Relaxed crystal structures

Mn2Be3B2 (C2/m), relaxed in r2SCAN:
{"group": "C2/m", "cell": {"a": 7.454, "b": 3.039, "c": 5.01, "beta": 98.72}, "sites": [["Mn", "4i", 0.3736, 0, 0.6543], ["Be", "2a", 0, 0, 0], ["Be", "4i", 0.3142, 0, 0.146], ["B", "4i", 0.0834, 0, 0.6393]]}

Mn2Be3B2 (Cmmm), relaxed in r2SCAN:
{"group": "Cmmm", "cell": {"a": 2.815, "b": 14.735, "c": 2.801}, "sites": [["Mn", "4i", 0, 0.17, 0], ["Be", "2a", 0, 0, 0], ["Be", "4j", 0, 0.4207, 0.5], ["B", "4j", 0, 0.2843, 0.5]]}

Mn2SiB2 (P4/mbm), relaxed in r2SCAN:
{"group": "P4/mbm", "cell": {"a": 5.444, "c": 2.984}, "sites": [["Mn", "4g", 0.1802, 0.6802, 0], ["Si", "2b", 0, 0, 0.5], ["B", "4h", 0.3882, 0.8882, 0.5]]}
